Relaxed structures: P4/mmm CoPt(100) on Pnma GdGaO3(100)

4 cells of CoPt(100) on 1 of GdGaO3(100), with [010] along [001]; the film is strained by +2.1% and −1.1% in the plane and −0.5% along its normal. The learned potential PET-MAD placed the film on the substrate, for up to three pairs of terminations. DFT then relaxed up to 6 Å on each side of the interface, with the rest of the substrate held and the rest of the film rigid, and the same atoms of each slab alone.

The strained slab of P4/mmm CoPt(100) alone (20 Co and 20 Pt atoms), relaxed in r2SCAN+rVV10:
40
Lattice="5.2852 0 0 0 7.5784 0 0 0 25.6" pbc="T T F"
Co 0.859 0.004 7.097
Co 3.502 0.004 7.097
Co 0.859 3.793 7.097
Co 3.502 3.793 7.097
Pt 2.179 1.899 8.108
Pt 4.822 1.899 8.108
Pt 2.179 5.688 8.108
Pt 4.822 5.688 8.108
Co 0.867 0.004 9.55
Co 3.51 0.004 9.55
Co 0.867 3.793 9.55
Co 3.51 3.793 9.55
Pt 2.181 1.898 10.825
Pt 4.824 1.898 10.825
Pt 2.181 5.688 10.825
Pt 4.824 5.688 10.825
Co 0.868 0.004 12.136
Co 3.51 0.004 12.136
Co 0.868 3.793 12.136
Co 3.51 3.793 12.136
Pt 2.189 1.898 13.464
Pt 4.832 1.898 13.464
Pt 2.189 5.688 13.464
Pt 4.832 5.688 13.464
Co 0.868 0.004 14.793
Co 3.51 0.004 14.793
Co 0.868 3.793 14.793
Co 3.51 3.793 14.793
Pt 2.189 1.898 16.121
Pt 4.832 1.898 16.121
Pt 2.189 5.688 16.121
Pt 4.832 5.688 16.121
Co 0.868 0.004 17.45
Co 3.51 0.004 17.45
Co 0.868 3.793 17.45
Co 3.51 3.793 17.45
Pt 2.189 1.898 18.779
Pt 4.832 1.898 18.779
Pt 2.189 5.688 18.779
Pt 4.832 5.688 18.779

The strained slab of P4/mmm CoPt(100) alone (20 Co and 20 Pt atoms), relaxed in r2SCAN+rVV10:
40
Lattice="5.2852 0 0 0 7.5784 0 0 0 25.6" pbc="T T F"
Pt 1.774 3.781 6.878
Pt 4.416 3.781 6.878
Pt 1.774 7.57 6.878
Pt 4.416 7.57 6.878
Co 0.452 1.886 8.164
Co 3.095 1.886 8.164
Co 0.452 5.676 8.164
Co 3.095 5.676 8.164
Pt 1.773 3.781 9.508
Pt 4.416 3.781 9.508
Pt 1.773 7.57 9.508
Pt 4.416 7.57 9.508
Co 0.453 1.886 10.852
Co 3.096 1.886 10.852
Co 0.453 5.676 10.852
Co 3.096 5.676 10.852
Pt 1.774 3.781 12.136
Pt 4.417 3.781 12.136
Pt 1.774 7.57 12.136
Pt 4.417 7.57 12.136
Co 0.453 1.886 13.464
Co 3.095 1.886 13.464
Co 0.453 5.676 13.464
Co 3.095 5.676 13.464
Pt 1.774 3.781 14.793
Pt 4.417 3.781 14.793
Pt 1.774 7.57 14.793
Pt 4.417 7.57 14.793
Co 0.453 1.886 16.121
Co 3.095 1.886 16.121
Co 0.453 5.676 16.121
Co 3.095 5.676 16.121
Pt 1.774 3.781 17.45
Pt 4.417 3.781 17.45
Pt 1.774 7.57 17.45
Pt 4.417 7.57 17.45
Co 0.453 1.886 18.779
Co 3.095 1.886 18.779
Co 0.453 5.676 18.779
Co 3.095 5.676 18.779
